Relaxed crystal structures

LaFe2GeP (I4mm), relaxed in r2SCAN:
{"group": "I4mm", "cell": {"a": 4.026, "c": 10.701}, "sites": [["La", "2a", 0, 0, 0], ["Fe", "4b", 0, 0.5, 0.2375], ["Ge", "2a", 0, 0, 0.3619], ["P", "2a", 0, 0, 0.6342]]}

K2Fe2GeAs4 (P42/mcm), relaxed in r2SCAN:
{"group": "P4_2/mcm", "cell": {"a": 5.729, "c": 13.601}, "sites": [["K", "4j", 0.2433, 0.2433, 0.5], ["Fe", "4e", 0, 0.5, 0.25], ["Ge", "2b", 0, 0, 0.25], ["As", "8o", 0.254, 0.254, 0.1519]]}

KFe2GeAs (I4mm), relaxed in r2SCAN:
{"group": "I4mm", "cell": {"a": 3.952, "c": 13.982}, "sites": [["K", "2a", 0, 0, 0], ["Fe", "4b", 0, 0.5, 0.2466], ["Ge", "2a", 0, 0, 0.3475], ["As", "2a", 0, 0, 0.6495]]}

Li2Fe4GeAs3 (P4mm), relaxed in r2SCAN:
{"group": "P4mm", "cell": {"a": 5.473, "c": 6.293}, "sites": [["Li", "2c", 0.5, 0, 0.344], ["Fe", "4d", 0.2512, 0.2512, -0.0187], ["Ge", "1a", 0, 0, 0.2082], ["As", "1b", 0.5, 0.5, 0.2143], ["As", "2c", 0.5, 0, 0.7585]]}

Na5Fe6Ge2As4 (Cmm2), relaxed in r2SCAN:
{"group": "Cmm2", "cell": {"a": 5.708, "b": 16.701, "c": 7.044}, "sites": [["Na", "2b", 0, 0.5, 0.362], ["Na", "4e", 0, 0.1615, 0.3588], ["Na", "4e", 0, 0.3341, 0.6422], ["Fe", "8f", 0.2495, 0.0782, -0.009], ["Fe", "4c", 0.25, 0.25, -0.0042], ["Ge", "4e", 0, 0.3339, 0.1945], ["As", "2a", 0, 0, 0.2015], ["As", "2b", 0, 0.5, 0.7824], ["As", "4e", 0, 0.1662, 0.7985]]}

Ba3Fe8Ge2As6 (Amm2), relaxed in r2SCAN:
{"group": "Amm2", "cell": {"a": 11.007, "b": 5.625, "c": 13.811}, "sites": [["Ba", "2b", 0.5, 0, 0], ["Ba", "4c", 0.2255, 0, 0.4994], ["Fe", "8f", 0.1206, 0.2503, 0.2497], ["Fe", "8f", 0.3816, 0.2497, 0.2497], ["Ge", "4c", 0.2511, 0, 0.149], ["As", "4c", 0.2514, 0, 0.8499], ["As", "2a", 0, 0, 0.6465], ["As", "2a", 0, 0, 0.352], ["As", "2b", 0.5, 0, 0.6411], ["As", "2b", 0.5, 0, 0.3587]]}

Ba3Fe8Ge3As5 (Amm2), relaxed in r2SCAN:
{"group": "Amm2", "cell": {"a": 10.894, "b": 5.628, "c": 13.929}, "sites": [["Ba", "2b", 0.5, 0, 0], ["Ba", "4c", 0.2251, 0, 0.4985], ["Fe", "8f", 0.1217, 0.251, 0.2497], ["Fe", "8f", 0.3852, 0.2518, 0.2484], ["Ge", "4c", 0.2526, 0, 0.1499], ["As", "4c", 0.2548, 0, 0.8493], ["As", "2a", 0, 0, 0.6466], ["As", "2a", 0, 0, 0.3512], ["As", "2b", 0.5, 0, 0.6384], ["Ge", "2b", 0.5, 0, 0.3578]]}

Ca3Fe8Ge2As6 (Amm2), relaxed in r2SCAN:
{"group": "Amm2", "cell": {"a": 10.862, "b": 5.618, "c": 11.499}, "sites": [["Ca", "2b", 0.5, 0, 0], ["Ca", "4c", 0.2389, 0, 0.4947], ["Fe", "8f", 0.1319, 0.269, 0.2486], ["Fe", "8f", 0.3631, 0.267, 0.2462], ["Ge", "4c", 0.2413, 0, 0.1216], ["As", "4c", 0.2459, 0, 0.8965], ["As", "2a", 0, 0, 0.6264], ["As", "2a", 0, 0, 0.3522], ["As", "2b", 0.5, 0, 0.6238], ["As", "2b", 0.5, 0, 0.3504]]}

Na5Fe6Ge2As4 (Cm), relaxed in r2SCAN:
{"group": "Cm", "cell": {"a": 16.735, "b": 5.717, "c": 8.981, "beta": 128.5}, "sites": [["Na", "2a", 0.2927, 0, 0.362], ["Na", "2a", 0.6101, 0, 0.3498], ["Na", "2a", 0.9512, 0, 0.3554], ["Na", "2a", 0.881, 0, 0.6452], ["Na", "2a", 0.2104, 0, 0.6357], ["Fe", "4b", 0.0864, 0.2511, -0.0074], ["Fe", "4b", 0.9107, 0.2481, -0.0106], ["Fe", "4b", 0.2395, 0.2529, -0.0125], ["Ge", "2a", 0.0614, 0, 0.1857], ["Ge", "2a", 0.4337, 0, 0.8004], ["As", "2a", 0.3916, 0, 0.1819], ["As", "2a", 0.7358, 0, 0.2084], ["As", "2a", 0.0922, 0, 0.7807], ["As", "2a", 0.7593, 0, 0.7881]]}

Sr3Fe8Ge2As6 (Cmm2), relaxed in r2SCAN:
{"group": "Cmm2", "cell": {"a": 5.618, "b": 13.077, "c": 10.725}, "sites": [["Sr", "2a", 0, 0, 0.5], ["Sr", "2b", 0, 0.5, 0.2305], ["Sr", "2b", 0, 0.5, 0.7694], ["Fe", "4c", 0.25, 0.25, 0.1345], ["Fe", "4c", 0.25, 0.25, 0.3617], ["Fe", "4c", 0.25, 0.25, 0.6247], ["Fe", "4c", 0.25, 0.25, 0.8684], ["Ge", "4e", 0, 0.1309, 0.2446], ["As", "4e", 0, 0.1368, 0.7475], ["As", "4e", 0, 0.3525, 0.0011], ["As", "4e", 0, 0.359, 0.4931]]}

Ba3Fe8Ge2As6 (Amm2), relaxed in PBE:
{"group": "Amm2", "cell": {"a": 10.683, "b": 5.493, "c": 13.878}, "sites": [["Ba", "2b", 0.5, 0, 0], ["Ba", "4c", 0.2215, 0, 0.4995], ["Fe", "8f", 0.1338, 0.2504, 0.2511], ["Fe", "8f", 0.3681, 0.2498, 0.2515], ["Ge", "4c", 0.2477, 0, 0.1416], ["As", "4c", 0.2481, 0, 0.8577], ["As", "2a", 0, 0, 0.6557], ["As", "2a", 0, 0, 0.344], ["As", "2b", 0.5, 0, 0.6505], ["As", "2b", 0.5, 0, 0.3511]]}
